Relaxed structures from a DFT study of the etch step Br2(g) → Br (on 1 In and 1 Zn) + Br (on 1 O) (Br2 breaking its Br-Br bond) on bare amorphous InGaZnO4

They can include metastable forms, forms that only their symmetry keeps from distorting, and reference structures, such as a clean host or a free molecule. Many lattices were held, and may come from another functional. Learned potentials proposed many of the starting structures, and made any amorphous part.

A slab (2 Br, 12 Ga, 6 H, 12 In, 51 O and 12 Zn atoms), relaxed in r2SCAN+rVV10 with the first 49 atoms held:
95
Lattice="10.829 0 0 0.3179 10.7511 0 0 0 25" pbc="T T F"
H 6.159 1.301 6.038
H 9.985 6.903 6
O 6.706 1.677 6.732
H 1.831 8.44 6.737
O 10.09 6.826 6.95
O 8.868 9.608 7.05
H 6.772 5.285 7.134
O 2.513 8.651 7.381
H 3.297 10.146 7.561
Zn 3.717 7.121 7.902
Zn 6.086 3.032 8.03
O 6.423 4.947 7.963
O 2.601 5.678 8.016
In 7.698 0.346 8.124
Zn 0.766 6.134 8.088
Ga 9.493 8.29 8.071
O 3.888 10.652 8.162
O 5.386 7.717 8.442
O 4.489 2.702 9.114
O 0.259 7.92 9.051
O 1.716 3.176 9.243
Zn 1.709 9.127 9.236
Ga 4.83 9.322 9.173
O 7.258 2.042 9.269
In 2.622 1.39 9.402
H 9.552 5.044 9.396
O 10.501 5.272 9.447
O 6.345 10.305 9.376
O 8.415 7.617 9.45
In 3.377 4.463 9.578
In 6.727 6.307 9.645
O 9.246 10.389 9.787
O 0.994 0.127 9.881
O 3.435 8.629 10.243
In 5.629 1.426 10.6
O 8.09 4.944 10.619
O 4.987 5.459 10.582
Ga 10.218 0.599 10.681
O 9.913 2.411 10.734
Zn 8.079 2.971 10.749
In 10.23 7.105 10.838
In 7.68 9.351 10.783
In 0.573 3.853 10.89
O 3.678 0.929 11.12
O 2.184 5.177 11.183
Zn 4.381 7.154 11.381
O 6.287 7.765 11.385
O 6.467 2.804 11.964
Zn 2.419 8.977 11.968
O 6.553 0.06 12.018
O 0.608 8.413 11.984
O 10.452 5.538 12.207
O 8.816 8.282 12.205
Zn 5.699 4.55 12.283
O 1.504 2.472 12.423
Ga 8.698 5.029 12.418
O 9.978 0.261 12.51
Ga 2.93 1.261 12.81
O 3.233 7.312 12.928
Ga 7.118 7.521 13.139
Ga 10.208 9.233 13.106
In 2.359 5.399 13.226
O 7.142 5.66 13.176
O 9.042 3.447 13.28
O 2.875 10.249 13.301
In 10.626 1.987 13.586
O 4.25 4.571 13.593
In 6.411 1.114 13.731
O 4.353 1.678 13.937
O 5.79 8.39 14.263
Zn 3.889 8.47 14.385
O 8.367 7.779 14.595
Ga 4.731 3.308 14.848
O 6.547 2.882 14.94
O 1.223 4.682 14.859
O 10.69 9.583 14.87
O 1.374 1.49 14.982
Ga 8.287 3.371 14.995
Zn 1.857 10.382 15.009
O 9.332 1.878 15.261
O 7.498 10.598 15.276
Ga 7.046 8.853 15.572
O 2.514 8.725 15.705
Zn 9.047 0.074 15.806
O 8.89 4.892 15.897
Zn 0.782 8.122 15.941
In 2.034 3.026 16.138
Ga 10.759 5.05 16.155
Ga 8.586 6.776 16.153
O 3.939 3.417 16.45
O 10.452 6.826 16.567
O 7.374 7.799 17.035
O 0.651 3.933 17.45
Br 10.656 2.097 18.012
Br 10.074 10.404 18.118

A slab (2 Br, 12 Ga, 6 H, 12 In, 51 O and 12 Zn atoms), relaxed in r2SCAN+rVV10 with the first 49 atoms held:
95
Lattice="10.829 0 0 0.3179 10.7511 0 0 0 25" pbc="T T F"
H 6.159 1.301 6.038
H 9.985 6.903 6
O 6.706 1.677 6.732
H 1.831 8.44 6.737
O 10.09 6.826 6.95
O 8.868 9.608 7.05
H 6.772 5.285 7.134
O 2.513 8.651 7.381
H 3.297 10.146 7.561
Zn 3.717 7.121 7.902
Zn 6.086 3.032 8.03
O 6.423 4.947 7.963
O 2.601 5.678 8.016
In 7.698 0.346 8.124
Zn 0.766 6.134 8.088
Ga 9.493 8.29 8.071
O 3.888 10.652 8.162
O 5.386 7.717 8.442
O 4.489 2.702 9.114
O 0.259 7.92 9.051
O 1.716 3.176 9.243
Zn 1.709 9.127 9.236
Ga 4.83 9.322 9.173
O 7.258 2.042 9.269
In 2.622 1.39 9.402
H 9.552 5.044 9.396
O 10.501 5.272 9.447
O 6.345 10.305 9.376
O 8.415 7.617 9.45
In 3.377 4.463 9.578
In 6.727 6.307 9.645
O 9.246 10.389 9.787
O 0.994 0.127 9.881
O 3.435 8.629 10.243
In 5.629 1.426 10.6
O 8.09 4.944 10.619
O 4.987 5.459 10.582
Ga 10.218 0.599 10.681
O 9.913 2.411 10.734
Zn 8.079 2.971 10.749
In 10.23 7.105 10.838
In 7.68 9.351 10.783
In 0.573 3.853 10.89
O 3.678 0.929 11.12
O 2.184 5.177 11.183
Zn 4.381 7.154 11.381
O 6.287 7.765 11.385
O 6.467 2.804 11.964
Zn 2.419 8.977 11.968
O 6.538 0.057 12.022
O 0.607 8.423 11.959
O 10.446 5.526 12.214
O 8.817 8.27 12.191
Zn 5.712 4.559 12.278
Ga 8.694 5.011 12.426
O 9.942 0.268 12.501
O 1.493 2.479 12.47
Ga 2.929 1.267 12.798
O 3.246 7.326 12.936
Ga 7.111 7.531 13.146
Ga 10.201 9.225 13.098
In 2.387 5.42 13.211
O 7.145 5.667 13.176
O 9.015 3.413 13.291
O 2.857 10.271 13.277
In 10.596 1.954 13.613
O 4.27 4.592 13.598
In 6.404 1.128 13.727
O 4.336 1.702 13.949
O 5.78 8.419 14.268
Zn 3.879 8.403 14.474
O 8.357 7.826 14.587
O 1.243 4.645 14.809
O 10.687 9.628 14.819
Ga 4.742 3.332 14.854
O 1.291 1.419 15.05
O 6.546 2.889 14.961
Ga 8.287 3.384 15.028
Zn 1.843 10.306 14.954
O 7.543 10.653 15.281
O 9.404 1.973 15.405
Ga 7.052 8.91 15.558
O 2.498 8.691 15.744
O 8.887 4.961 15.819
Zn 9.105 0.124 15.851
In 2.035 2.977 16.037
Ga 10.752 5.169 15.966
Ga 8.585 6.847 16.165
Zn 0.686 8.416 16.294
O 3.896 3.467 16.439
O 10.446 6.865 16.53
O 7.334 7.838 17.021
O 0.603 3.981 17.293
Br 10.469 10.043 17.89
Br 10.33 3.218 18.544

A slab (2 Br, 12 Ga, 6 H, 12 In, 51 O and 12 Zn atoms), relaxed in r2SCAN+rVV10 with the first 49 atoms held:
95
Lattice="10.829 0 0 0.3179 10.7511 0 0 0 25" pbc="T T F"
H 6.159 1.301 6.038
H 9.985 6.903 6
O 6.706 1.677 6.732
H 1.831 8.44 6.737
O 10.09 6.826 6.95
O 8.868 9.608 7.05
H 6.772 5.285 7.134
O 2.513 8.651 7.381
H 3.297 10.146 7.561
Zn 3.717 7.121 7.902
Zn 6.086 3.032 8.03
O 6.423 4.947 7.963
O 2.601 5.678 8.016
In 7.698 0.346 8.124
Zn 0.766 6.134 8.088
Ga 9.493 8.29 8.071
O 3.888 10.652 8.162
O 5.386 7.717 8.442
O 4.489 2.702 9.114
O 0.259 7.92 9.051
O 1.716 3.176 9.243
Zn 1.709 9.127 9.236
Ga 4.83 9.322 9.173
O 7.258 2.042 9.269
In 2.622 1.39 9.402
H 9.552 5.044 9.396
O 10.501 5.272 9.447
O 6.345 10.305 9.376
O 8.415 7.617 9.45
In 3.377 4.463 9.578
In 6.727 6.307 9.645
O 9.246 10.389 9.787
O 0.994 0.127 9.881
O 3.435 8.629 10.243
In 5.629 1.426 10.6
O 8.09 4.944 10.619
O 4.987 5.459 10.582
Ga 10.218 0.599 10.681
O 9.913 2.411 10.734
Zn 8.079 2.971 10.749
In 10.23 7.105 10.838
In 7.68 9.351 10.783
In 0.573 3.853 10.89
O 3.678 0.929 11.12
O 2.184 5.177 11.183
Zn 4.381 7.154 11.381
O 6.287 7.765 11.385
O 6.467 2.804 11.964
Zn 2.419 8.977 11.968
O 6.58 0.072 12.009
O 0.617 8.405 12
O 10.423 5.521 12.213
O 8.837 8.299 12.181
O 1.534 2.456 12.28
Zn 5.695 4.554 12.295
Ga 8.681 4.997 12.425
O 9.996 0.293 12.549
Ga 2.916 1.245 12.855
O 3.258 7.282 12.934
Ga 7.159 7.53 13.121
Ga 10.225 9.244 13.107
In 2.422 5.347 13.227
O 7.149 5.67 13.183
O 8.986 3.384 13.291
O 2.999 10.179 13.299
In 10.712 2.109 13.541
O 4.301 4.554 13.644
In 6.434 1.188 13.676
O 4.39 1.667 13.936
Zn 3.99 8.511 14.305
O 5.898 8.455 14.256
O 8.46 7.81 14.545
O 1.569 1.457 14.673
O 1.199 4.458 14.701
Ga 4.682 3.267 14.91
O 10.758 9.581 14.89
O 6.558 2.882 15.005
Ga 8.305 3.371 15.048
Zn 1.956 10.355 15.044
O 7.665 10.68 15.202
O 9.59 2.064 15.442
Zn 9.222 0.215 15.507
Ga 7.189 8.932 15.52
O 2.642 8.671 15.668
O 8.933 4.948 15.816
Ga 10.821 5.055 15.902
Zn 0.945 8.058 15.871
Ga 8.687 6.828 16.112
In 1.973 2.572 16.367
O 10.567 6.805 16.437
O 3.797 3.355 16.46
O 7.548 7.919 17.01
O 0.648 4.008 17.324
Br 1.197 0.519 17.746
Br 10.352 3.698 18.738

A slab (2 Br, 12 Ga, 6 H, 12 In, 51 O and 12 Zn atoms), relaxed in r2SCAN+rVV10 with the first 49 atoms held:
95
Lattice="10.829 0 0 0.3179 10.7511 0 0 0 25" pbc="T T F"
H 6.159 1.301 6.038
H 9.985 6.903 6
O 6.706 1.677 6.732
H 1.831 8.44 6.737
O 10.09 6.826 6.95
O 8.868 9.608 7.05
H 6.772 5.285 7.134
O 2.513 8.651 7.381
H 3.297 10.146 7.561
Zn 3.717 7.121 7.902
Zn 6.086 3.032 8.03
O 6.423 4.947 7.963
O 2.601 5.678 8.016
In 7.698 0.346 8.124
Zn 0.766 6.134 8.088
Ga 9.493 8.29 8.071
O 3.888 10.652 8.162
O 5.386 7.717 8.442
O 4.489 2.702 9.114
O 0.259 7.92 9.051
O 1.716 3.176 9.243
Zn 1.709 9.127 9.236
Ga 4.83 9.322 9.173
O 7.258 2.042 9.269
In 2.622 1.39 9.402
H 9.552 5.044 9.396
O 10.501 5.272 9.447
O 6.345 10.305 9.376
O 8.415 7.617 9.45
In 3.377 4.463 9.578
In 6.727 6.307 9.645
O 9.246 10.389 9.787
O 0.994 0.127 9.881
O 3.435 8.629 10.243
In 5.629 1.426 10.6
O 8.09 4.944 10.619
O 4.987 5.459 10.582
Ga 10.218 0.599 10.681
O 9.913 2.411 10.734
Zn 8.079 2.971 10.749
In 10.23 7.105 10.838
In 7.68 9.351 10.783
In 0.573 3.853 10.89
O 3.678 0.929 11.12
O 2.184 5.177 11.183
Zn 4.381 7.154 11.381
O 6.287 7.765 11.385
O 6.467 2.804 11.964
Zn 2.419 8.977 11.968
O 6.553 0.059 12.007
O 0.606 8.433 11.964
O 10.433 5.53 12.203
O 8.82 8.298 12.217
Zn 5.679 4.549 12.297
O 1.511 2.46 12.406
Ga 8.695 4.988 12.429
O 9.985 0.305 12.533
Ga 2.932 1.258 12.82
O 3.237 7.309 12.926
Ga 7.118 7.499 13.112
Ga 10.228 9.271 13.088
In 2.363 5.38 13.238
O 7.144 5.648 13.172
O 9.027 3.411 13.326
O 2.902 10.233 13.31
In 10.677 2.035 13.646
O 4.261 4.566 13.622
In 6.44 1.198 13.666
O 4.378 1.676 13.908
O 5.804 8.366 14.282
Zn 3.897 8.506 14.347
O 8.344 7.777 14.585
O 1.211 4.658 14.815
Ga 4.707 3.278 14.872
O 10.724 9.581 14.863
O 1.447 1.498 14.98
O 6.557 2.901 14.952
Ga 8.302 3.376 15.069
Zn 1.911 10.404 15.057
O 7.56 10.66 15.179
O 9.44 1.956 15.415
Ga 7.094 8.938 15.476
Zn 9.122 0.118 15.71
O 2.567 8.741 15.721
O 8.869 4.939 15.907
Zn 0.857 8.089 15.894
Ga 8.677 6.798 16.099
Ga 10.79 4.997 16.201
In 1.98 3.032 16.266
O 3.929 3.323 16.472
O 10.509 6.816 16.496
O 7.582 8.01 17.058
O 0.533 3.823 17.413
Br 9.173 9.437 17.871
Br 10.722 0.213 18.336

A slab (2 Br, 12 Ga, 6 H, 12 In, 51 O and 12 Zn atoms), relaxed in r2SCAN+rVV10 with the first 49 atoms held:
95
Lattice="10.829 0 0 0.3179 10.7511 0 0 0 25" pbc="T T F"
H 6.159 1.301 6.038
H 9.985 6.903 6
O 6.706 1.677 6.732
H 1.831 8.44 6.737
O 10.09 6.826 6.95
O 8.868 9.608 7.05
H 6.772 5.285 7.134
O 2.513 8.651 7.381
H 3.297 10.146 7.561
Zn 3.717 7.121 7.902
Zn 6.086 3.032 8.03
O 6.423 4.947 7.963
O 2.601 5.678 8.016
In 7.698 0.346 8.124
Zn 0.766 6.134 8.088
Ga 9.493 8.29 8.071
O 3.888 10.652 8.162
O 5.386 7.717 8.442
O 4.489 2.702 9.114
O 0.259 7.92 9.051
O 1.716 3.176 9.243
Zn 1.709 9.127 9.236
Ga 4.83 9.322 9.173
O 7.258 2.042 9.269
In 2.622 1.39 9.402
H 9.552 5.044 9.396
O 10.501 5.272 9.447
O 6.345 10.305 9.376
O 8.415 7.617 9.45
In 3.377 4.463 9.578
In 6.727 6.307 9.645
O 9.246 10.389 9.787
O 0.994 0.127 9.881
O 3.435 8.629 10.243
In 5.629 1.426 10.6
O 8.09 4.944 10.619
O 4.987 5.459 10.582
Ga 10.218 0.599 10.681
O 9.913 2.411 10.734
Zn 8.079 2.971 10.749
In 10.23 7.105 10.838
In 7.68 9.351 10.783
In 0.573 3.853 10.89
O 3.678 0.929 11.12
O 2.184 5.177 11.183
Zn 4.381 7.154 11.381
O 6.287 7.765 11.385
O 6.467 2.804 11.964
Zn 2.419 8.977 11.968
O 6.567 0.063 12.013
O 0.607 8.415 11.972
O 10.432 5.525 12.202
O 8.826 8.294 12.207
Zn 5.674 4.548 12.311
Ga 8.692 4.992 12.43
O 1.511 2.541 12.454
O 9.985 0.31 12.55
Ga 2.9 1.287 12.782
O 3.217 7.292 12.928
Ga 7.122 7.523 13.109
Ga 10.236 9.262 13.085
In 2.329 5.356 13.238
O 7.147 5.666 13.18
O 2.724 10.326 13.242
O 9.012 3.407 13.319
O 4.243 4.572 13.635
In 6.37 1.176 13.677
In 10.679 2.072 13.676
O 4.33 1.678 13.893
O 5.756 8.408 14.191
Zn 3.885 8.286 14.477
O 8.318 7.859 14.595
O 1.142 4.672 14.814
O 6.511 2.886 14.938
Ga 4.661 3.27 14.879
O 10.661 9.57 14.896
Ga 8.251 3.372 15.047
Zn 1.885 10.43 15.008
O 1.345 1.521 15.095
O 7.433 10.643 15.275
Zn 9.006 0.108 15.423
O 9.367 1.94 15.416
Ga 6.963 8.896 15.504
O 2.494 8.764 15.668
O 8.82 4.938 15.857
Zn 0.839 8.025 15.926
Ga 8.527 6.774 16.08
Ga 10.723 5.059 16.198
In 1.937 3.103 16.314
O 3.904 3.221 16.484
O 10.367 6.871 16.524
O 7.218 7.757 16.959
Br 4.984 6.923 17.277
O 0.457 3.892 17.424
Br 2.74 6.186 17.7

A slab (2 Br, 12 Ga, 6 H, 12 In, 51 O and 12 Zn atoms), relaxed in r2SCAN+rVV10 with the first 49 atoms held:
95
Lattice="10.829 0 0 0.3179 10.7511 0 0 0 25" pbc="T T F"
H 6.159 1.301 6.038
H 9.985 6.903 6
O 6.706 1.677 6.732
H 1.831 8.44 6.737
O 10.09 6.826 6.95
O 8.868 9.608 7.05
H 6.772 5.285 7.134
O 2.513 8.651 7.381
H 3.297 10.146 7.561
Zn 3.717 7.121 7.902
Zn 6.086 3.032 8.03
O 6.423 4.947 7.963
O 2.601 5.678 8.016
In 7.698 0.346 8.124
Zn 0.766 6.134 8.088
Ga 9.493 8.29 8.071
O 3.888 10.652 8.162
O 5.386 7.717 8.442
O 4.489 2.702 9.114
O 0.259 7.92 9.051
O 1.716 3.176 9.243
Zn 1.709 9.127 9.236
Ga 4.83 9.322 9.173
O 7.258 2.042 9.269
In 2.622 1.39 9.402
H 9.552 5.044 9.396
O 10.501 5.272 9.447
O 6.345 10.305 9.376
O 8.415 7.617 9.45
In 3.377 4.463 9.578
In 6.727 6.307 9.645
O 9.246 10.389 9.787
O 0.994 0.127 9.881
O 3.435 8.629 10.243
In 5.629 1.426 10.6
O 8.09 4.944 10.619
O 4.987 5.459 10.582
Ga 10.218 0.599 10.681
O 9.913 2.411 10.734
Zn 8.079 2.971 10.749
In 10.23 7.105 10.838
In 7.68 9.351 10.783
In 0.573 3.853 10.89
O 3.678 0.929 11.12
O 2.184 5.177 11.183
Zn 4.381 7.154 11.381
O 6.287 7.765 11.385
O 6.467 2.804 11.964
Zn 2.419 8.977 11.968
O 6.54 0.053 12.021
O 0.607 8.406 11.98
O 10.442 5.525 12.203
O 8.822 8.29 12.2
Zn 5.703 4.562 12.264
Ga 8.702 4.995 12.432
O 9.97 0.299 12.538
O 1.5 2.555 12.466
Ga 2.894 1.307 12.777
O 3.214 7.295 12.917
Ga 7.118 7.508 13.14
Ga 10.22 9.252 13.075
In 2.314 5.374 13.229
O 7.147 5.646 13.171
O 2.688 10.359 13.205
O 9.026 3.409 13.318
O 4.246 4.59 13.559
In 6.347 1.132 13.706
In 10.662 2.032 13.661
O 4.303 1.695 13.939
O 5.762 8.314 14.286
Zn 3.905 8.179 14.52
O 8.325 7.806 14.594
Ga 4.712 3.33 14.798
O 1.178 4.676 14.831
O 6.522 2.87 14.946
O 10.635 9.581 14.881
Ga 8.268 3.369 15.044
Zn 1.882 10.387 14.969
O 1.365 1.486 15.077
O 7.384 10.59 15.275
Zn 8.942 0.07 15.441
O 9.354 1.9 15.388
O 2.431 8.684 15.572
Ga 6.974 8.82 15.615
Zn 0.76 8.016 15.816
O 8.848 4.914 15.879
Ga 8.591 6.78 16.133
In 1.937 3.07 16.24
Ga 10.742 5.012 16.228
O 3.902 3.504 16.406
O 10.437 6.815 16.539
Br 4.156 5.802 17.024
O 7.486 7.857 17.079
O 0.517 3.836 17.426
Br 4.454 8.03 17.85
